Relaxed structures from a DFT study of the reaction O-H* + Sn(NMe2)4 → O-Sn(NMe2)3* + HNMe2 (first ligand exchange) on hydroxylated monoclinic HfO2(001), with 7.6 bridging OH per nm²

They can include metastable forms and reference structures, such as a clean host or a free molecule. Learned potentials proposed many of the starting structures, and made any amorphous part.

A slab (C6H33Hf32N3O72Sn), relaxed in r2SCAN+rVV10 with the first 36 atoms held:
147
Lattice="10.179 0 0 0 10.3684 0 0 0 30" pbc="T T F"
H 3.292 1.962 6
H 8.381 1.962 6.001
H 3.289 7.146 6
H 8.379 7.145 6
O 3.831 1.323 6.473
O 8.92 1.323 6.473
O 3.829 6.508 6.472
O 8.919 6.507 6.472
H 0.565 0.193 6.641
H 5.654 0.192 6.641
H 0.564 5.377 6.64
H 5.653 5.374 6.643
O 4.339 3.886 6.775
O 9.429 3.885 6.775
O 4.34 9.069 6.774
O 9.429 9.069 6.774
O 1.188 0.791 7.1
O 6.277 0.791 7.099
O 1.187 5.975 7.099
O 6.276 5.973 7.1
Hf 2.993 4.966 7.691
Hf 8.083 4.966 7.691
Hf 2.994 10.15 7.691
Hf 8.083 10.15 7.691
Hf 5.069 2.405 7.925
Hf 10.159 2.406 7.925
Hf 5.069 7.59 7.924
Hf 10.158 7.59 7.924
O 1.733 3.438 8.218
O 6.823 3.437 8.218
O 1.733 8.621 8.218
O 6.823 8.621 8.218
O 3.591 1.225 9.029
O 8.681 1.225 9.029
O 3.591 6.409 9.028
O 8.681 6.409 9.028
O 4.034 3.885 9.309
O 9.123 3.887 9.308
O 4.032 9.072 9.318
O 9.125 9.073 9.316
O 0.813 1.648 9.844
O 5.904 1.639 9.833
O 0.813 6.834 9.833
O 5.907 6.825 9.829
Hf 2.466 2.771 10.203
Hf 7.552 2.767 10.196
Hf 2.455 7.965 10.209
Hf 7.553 7.955 10.2
Hf 4.697 5.403 10.649
Hf 9.788 5.403 10.647
Hf 4.697 0.219 10.658
Hf 9.803 0.212 10.667
O 6.379 4.249 10.944
O 1.302 4.263 10.934
O 6.388 9.445 10.945
O 1.311 9.455 10.959
O 3.13 1.325 11.608
O 8.223 1.329 11.601
O 3.128 6.517 11.594
O 8.22 6.51 11.588
O 3.622 3.829 11.872
O 8.706 3.844 11.863
O 3.626 9.035 11.897
O 8.712 9.023 11.883
O 5.457 0.905 12.534
O 0.364 6.083 12.52
O 5.448 6.09 12.516
O 0.355 0.889 12.564
Hf 2.058 4.946 12.807
Hf 7.131 4.944 12.81
Hf 7.14 10.127 12.811
Hf 2.083 10.148 12.872
Hf 4.265 2.378 13.284
Hf 9.371 2.414 13.251
Hf 4.277 7.587 13.27
Hf 9.389 7.572 13.264
O 0.852 3.509 13.603
O 5.936 3.498 13.644
O 0.891 8.673 13.605
O 5.967 8.674 13.605
O 7.818 6.442 14.144
O 2.707 1.304 14.196
O 7.786 1.283 14.178
O 2.705 6.468 14.161
O 8.247 3.937 14.421
O 3.166 3.951 14.419
O 8.273 9.118 14.456
O 3.215 9.153 14.512
O 5.028 6.868 15.198
O 4.998 1.74 15.299
O 10.036 1.803 15.266
O 10.094 6.939 15.251
Hf 1.674 2.742 15.525
Hf 6.754 2.745 15.511
Hf 6.723 7.934 15.511
Hf 1.693 7.954 15.52
Hf 8.87 0.222 15.726
Hf 3.736 5.391 15.77
Hf 8.839 5.401 15.765
Hf 3.825 0.205 16.032
O 0.481 9.623 16.235
O 0.463 4.4 16.329
O 5.576 4.395 16.309
O 5.61 9.403 16.376
H 1.113 10.284 16.622
O 7.413 1.176 16.749
O 2.256 1.251 16.712
O 2.392 6.462 16.703
O 7.537 6.518 16.71
H 1.094 5.017 16.754
H 6.191 4.999 16.769
O 2.902 3.831 16.949
O 7.987 3.802 16.956
O 2.813 8.984 17.044
O 8.12 9.091 17.081
H 3.431 3.209 17.452
H 8.533 3.224 17.496
H 8.614 8.389 17.518
H 3.171 8.303 17.616
H 5.289 2.705 17.901
H 4.723 7.564 17.906
Sn 6.517 10.075 18.184
N 4.625 0.711 18.288
H 9.301 1.262 18.473
C 4.827 2.11 18.689
H 5.721 6.335 18.661
C 5.23 7.306 18.84
H 3.866 2.558 18.969
H 2.735 0.467 19.189
N 6.195 8.312 19.2
C 3.762 0.119 19.335
H 3.775 9.404 19.303
C 8.801 1.436 19.432
H 8.502 2.502 19.471
N 7.712 0.522 19.639
H 5.467 2.192 19.576
H 7.72 6.896 19.577
H 4.461 7.138 19.614
C 7.236 7.77 20.047
H 9.567 1.297 20.209
H 8.001 8.522 20.244
H 4.103 0.422 20.332
C 7.193 0.594 20.987
H 6.84 7.434 21.018
H 6.37 10.257 21.118
H 6.829 1.6 21.259
H 7.97 0.33 21.721

A slab (C6H33Hf32N3O72Sn), relaxed in r2SCAN+rVV10 with the first 36 atoms held:
147
Lattice="10.179 0 0 0 10.3684 0 0 0 30" pbc="T T F"
H 3.292 1.962 6
H 8.381 1.962 6.001
H 3.289 7.146 6
H 8.379 7.145 6
O 3.831 1.323 6.473
O 8.92 1.324 6.473
O 3.829 6.508 6.472
O 8.919 6.507 6.472
H 0.565 0.193 6.641
H 5.654 0.192 6.641
H 0.564 5.377 6.64
H 5.653 5.374 6.643
O 4.339 3.886 6.775
O 9.429 3.885 6.775
O 4.34 9.07 6.774
O 9.429 9.07 6.774
O 1.188 0.791 7.1
O 6.277 0.791 7.099
O 1.187 5.975 7.099
O 6.276 5.973 7.1
Hf 2.993 4.966 7.691
Hf 8.083 4.966 7.691
Hf 2.994 10.15 7.691
Hf 8.083 10.15 7.691
Hf 5.069 2.406 7.925
Hf 10.158 2.406 7.924
Hf 5.069 7.59 7.924
Hf 10.158 7.59 7.924
O 1.733 3.438 8.218
O 6.823 3.437 8.218
O 1.733 8.621 8.218
O 6.823 8.621 8.218
O 3.591 1.225 9.029
O 8.681 1.225 9.029
O 3.592 6.409 9.028
O 8.681 6.409 9.028
O 4.034 3.887 9.307
O 9.124 3.885 9.308
O 4.036 9.072 9.317
O 9.122 9.072 9.318
O 0.816 1.638 9.832
O 5.904 1.645 9.842
O 0.818 6.825 9.827
O 5.903 6.833 9.832
Hf 2.463 2.767 10.196
Hf 7.556 2.771 10.203
Hf 2.463 7.954 10.201
Hf 7.545 7.964 10.209
Hf 4.698 5.403 10.646
Hf 9.787 5.404 10.649
Hf 4.714 0.212 10.668
Hf 9.787 0.219 10.658
O 1.29 4.25 10.942
O 6.389 4.261 10.935
O 1.298 9.443 10.947
O 6.397 9.449 10.965
O 3.133 1.327 11.603
O 8.22 1.325 11.608
O 3.131 6.51 11.585
O 8.217 6.516 11.594
O 3.617 3.842 11.861
O 8.711 3.83 11.87
O 3.623 9.023 11.887
O 8.713 9.035 11.897
O 0.369 0.907 12.532
O 0.36 6.094 12.514
O 5.454 6.086 12.521
O 5.449 0.892 12.56
Hf 2.044 4.947 12.807
Hf 7.145 4.944 12.807
Hf 2.051 10.128 12.814
Hf 7.173 10.147 12.873
Hf 4.278 2.408 13.252
Hf 9.357 2.381 13.282
Hf 4.304 7.577 13.268
Hf 9.363 7.586 13.27
O 0.847 3.503 13.642
O 5.937 3.506 13.606
O 0.871 8.68 13.611
O 5.976 8.684 13.623
O 2.732 6.447 14.139
O 2.696 1.28 14.182
O 7.803 1.302 14.197
O 7.791 6.469 14.159
O 3.159 3.938 14.416
O 8.252 3.947 14.413
O 3.181 9.12 14.462
O 8.303 9.154 14.513
O 10.112 6.867 15.194
O 10.089 1.747 15.297
O 4.945 1.787 15.266
O 5.007 6.941 15.258
Hf 1.666 2.749 15.511
Hf 6.757 2.734 15.522
Hf 1.632 7.936 15.507
Hf 6.784 7.956 15.536
Hf 3.771 0.215 15.747
Hf 3.75 5.4 15.759
Hf 8.826 5.382 15.762
Hf 8.911 0.215 16.026
O 0.49 4.402 16.314
O 5.555 4.394 16.326
O 5.557 9.605 16.284
O 0.507 9.401 16.397
O 7.334 1.236 16.708
H 1.108 5.024 16.75
O 2.43 6.496 16.696
O 7.488 6.454 16.7
H 6.19 10.273 16.658
O 2.328 1.187 16.753
H 6.185 5.009 16.755
O 7.997 3.815 16.939
O 2.909 3.803 16.953
O 2.966 9.047 17.076
O 7.936 8.975 17.055
H 3.498 3.212 17.431
H 8.544 3.19 17.419
H 8.409 8.276 17.518
H 3.469 8.354 17.518
H 0.061 7.291 17.714
H 0.302 2.778 18.002
Sn 1.384 10.074 18.209
N 9.727 0.798 18.299
C 9.944 2.181 18.739
H 4.098 1.823 18.805
C 0.136 7.276 18.804
H 8.983 2.661 18.964
H 0.58 6.306 19.08
H 7.84 0.623 19.216
H 2.505 2.49 19.235
H 9.283 7.276 19.21
H 8.783 9.496 19.236
C 8.845 0.206 19.331
N 0.92 8.377 19.292
H 4.606 9.886 19.273
C 3.256 1.759 19.53
N 2.704 0.43 19.632
H 0.329 2.217 19.68
H 3.375 8.838 20.016
C 3.756 9.859 19.981
H 9.216 0.439 20.336
H 3.669 2.068 20.499
C 0.869 8.428 20.739
H 4.164 10.1 20.972
H 10.01 8.442 21.113
H 1.372 9.318 21.117
H 1.354 7.545 21.183

A slab (C6H33Hf32N3O72Sn), relaxed in r2SCAN+rVV10 with the first 36 atoms held:
147
Lattice="10.179 0 0 0 10.3684 0 0 0 30" pbc="T T F"
H 3.292 1.962 6
H 8.381 1.962 6.001
H 3.289 7.146 6
H 8.379 7.145 6
O 3.831 1.323 6.473
O 8.92 1.323 6.473
O 3.829 6.508 6.472
O 8.919 6.507 6.472
H 0.565 0.193 6.641
H 5.654 0.192 6.641
H 0.564 5.377 6.64
H 5.653 5.374 6.643
O 4.339 3.886 6.775
O 9.429 3.885 6.775
O 4.34 9.069 6.774
O 9.429 9.069 6.774
O 1.188 0.791 7.1
O 6.277 0.791 7.099
O 1.187 5.975 7.099
O 6.276 5.973 7.1
Hf 2.993 4.966 7.691
Hf 8.083 4.966 7.691
Hf 2.994 10.15 7.691
Hf 8.083 10.15 7.691
Hf 5.069 2.405 7.925
Hf 10.159 2.406 7.925
Hf 5.069 7.59 7.924
Hf 10.158 7.59 7.924
O 1.733 3.438 8.218
O 6.823 3.437 8.218
O 1.733 8.621 8.218
O 6.823 8.621 8.218
O 3.591 1.225 9.029
O 8.681 1.225 9.029
O 3.591 6.409 9.028
O 8.681 6.409 9.028
O 4.029 3.888 9.324
O 9.127 3.888 9.311
O 4.034 9.072 9.309
O 9.125 9.069 9.306
O 0.815 1.646 9.828
O 5.903 1.651 9.836
O 0.819 6.822 9.832
O 5.898 6.833 9.844
Hf 2.455 2.775 10.208
Hf 7.553 2.775 10.202
Hf 2.463 7.955 10.2
Hf 7.554 7.954 10.197
Hf 4.698 0.222 10.65
Hf 9.79 0.215 10.648
Hf 4.7 5.401 10.664
Hf 9.798 5.397 10.658
O 6.394 4.272 10.935
O 1.301 9.445 10.933
O 6.389 9.452 10.929
O 1.304 4.258 10.969
O 3.128 1.334 11.591
O 8.221 1.327 11.593
O 3.126 6.516 11.614
O 8.226 6.508 11.595
O 3.617 3.848 11.915
O 8.717 3.838 11.873
O 3.626 9.024 11.87
O 8.708 9.022 11.866
O 0.375 0.911 12.508
O 5.434 0.889 12.538
O 0.375 6.091 12.536
O 5.44 6.069 12.55
Hf 7.144 4.938 12.825
Hf 2.068 10.145 12.808
Hf 7.132 10.122 12.805
Hf 2.07 4.961 12.853
Hf 4.273 2.394 13.291
Hf 9.381 2.385 13.257
Hf 4.29 7.592 13.268
Hf 9.353 7.566 13.258
O 0.866 3.52 13.637
O 5.971 3.464 13.583
O 0.853 8.7 13.606
O 5.966 8.66 13.596
O 2.722 1.253 14.161
O 7.796 1.265 14.152
O 2.726 6.48 14.218
O 7.796 6.45 14.16
O 8.277 3.921 14.433
O 3.176 9.13 14.432
O 8.258 9.114 14.426
O 3.185 3.96 14.539
O 10.088 1.704 15.217
O 10.077 6.954 15.236
O 4.997 1.767 15.275
O 5.002 6.963 15.28
Hf 6.788 2.731 15.505
Hf 6.796 7.915 15.538
Hf 1.641 7.977 15.459
Hf 1.544 2.89 15.597
Hf 8.818 0.2 15.766
Hf 3.717 0.256 15.782
Hf 8.915 5.325 15.807
Hf 3.83 5.431 15.849
O 5.62 4.391 16.177
O 0.464 9.609 16.293
O 5.572 9.601 16.264
O 0.366 4.285 16.373
O 7.49 1.275 16.714
O 2.421 1.394 16.737
H 6.22 4.995 16.665
O 2.23 6.417 16.707
O 7.534 6.454 16.717
H 6.186 10.22 16.708
H 1.096 10.26 16.662
O 2.879 9 16.908
O 7.933 3.822 17.022
O 7.999 9.02 16.999
O 2.863 3.937 17.156
H 8.523 3.169 17.408
H 8.519 8.336 17.428
H 3.353 3.161 17.459
H 2.671 8.792 17.835
H 0.124 7.719 18.051
H 4.478 7.897 18.055
N 4.35 5.807 18.363
H 6.006 7.086 18.422
Sn 2.259 5.655 18.573
H 0.722 2.6 18.693
C 4.939 7.123 18.663
H 6.167 4.8 18.764
H 4.731 3.786 18.907
C 5.123 4.788 19.09
C 0.415 8.024 19.061
H 0.407 9.122 19.076
H 2.376 2.567 19.316
N 1.738 7.51 19.375
C 1.364 2.906 19.534
H 9.388 4.528 19.463
H 4.849 7.392 19.723
N 1.319 4.33 19.807
H 9.808 7.683 19.754
C 10.16 4.731 20.223
H 5.108 4.968 20.173
H 1.02 2.372 20.427
H 10.133 5.792 20.464
C 2.06 7.728 20.776
H 3.036 7.304 21.021
H 2.104 8.804 20.991
H 9.883 4.179 21.129
H 1.322 7.29 21.468
